Relaxed crystal structures

SiB2O5 (I-4), relaxed in r2SCAN:
{"group": "I-4", "cell": {"a": 7.022, "c": 15.961}, "sites": [["Si", "2a", 0, 0, 0], ["Si", "2c", 0, 0.5, 0.25], ["B", "8g", 0.0375, 0.1698, 0.1473], ["O", "8g", 0.0424, 0.1797, 0.0614], ["O", "4e", 0, 0, 0.1874], ["O", "8g", 0.0744, 0.327, 0.193]]}

SiB6O11 (C2), relaxed in r2SCAN:
{"group": "C2", "cell": {"a": 8.164, "b": 11.156, "c": 9.07, "beta": 101.2}, "sites": [["Si", "2a", 0, 0, 0], ["B", "4c", 0.2765, 0.1428, 0.1183], ["B", "4c", 0.4548, 0.3121, 0.1845], ["B", "4c", 0.4445, 0.1577, 0.3633], ["O", "4c", 0.1617, 0.0858, 0.0145], ["O", "4c", 0.5129, 0.4199, 0.1503], ["O", "2b", 0, 0.6076, 0.5], ["O", "4c", 0.5063, 0.2658, 0.3261], ["O", "4c", 0.3295, 0.0964, 0.2598], ["O", "4c", 0.342, 0.2494, 0.0792]]}

HB3O4 (I212121), relaxed in r2SCAN:
{"group": "I2_12_12_1", "cell": {"a": 11.149, "b": 9.372, "c": 6.628}, "sites": [["B", "8d", 0.3135, 0.1146, 0.3475], ["B", "4c", 0, 0.25, 0.6134], ["H", "4c", 0, 0.25, 0.4333], ["O", "4a", 0.2654, 0, 0.25], ["O", "4b", 0.25, 0.8233, 0], ["O", "8d", 0.4177, 0.1743, 0.279]]}

SiBO3F (R3), relaxed in r2SCAN:
{"group": "R3", "cell": {"a": 15.634, "c": 7.099}, "sites": [["Si", "9b", 0.2527, 0.2702, 0], ["B", "9b", 0.0958, 0.0771, 0.9777], ["O", "9b", 0.1905, 0.1517, 0.9824], ["O", "9b", 0.0186, 0.0958, 0.976], ["O", "9b", 0.3487, 0.3009, 0.1277], ["F", "9b", 0.1888, 0.3099, 0.0971]]}

HSiBO3 (R3), relaxed in r2SCAN:
{"group": "R3", "cell": {"a": 15.326, "c": 7.47}, "sites": [["Si", "9b", 0.2544, 0.2771, 0], ["B", "9b", 0.0981, 0.0787, 0.9895], ["O", "9b", 0.1947, 0.1544, 0.9928], ["O", "9b", 0.0193, 0.0979, 0.9885], ["O", "9b", 0.3487, 0.3126, 0.135], ["H", "9b", 0.1885, 0.315, 0.0609]]}
